Relaxed crystal structures

Ge2TeSe (Pm), relaxed in r2SCAN:
{"group": "Pm", "cell": {"a": 4.361, "b": 4.054, "c": 5.978, "beta": 95.82}, "sites": [["Ge", "1a", 0, 0, 0], ["Ge", "1b", 0.4711, 0.5, 0.47], ["Te", "1a", 0.92, 0, 0.5175], ["Se", "1b", 0.3875, 0.5, 0.0363]]}
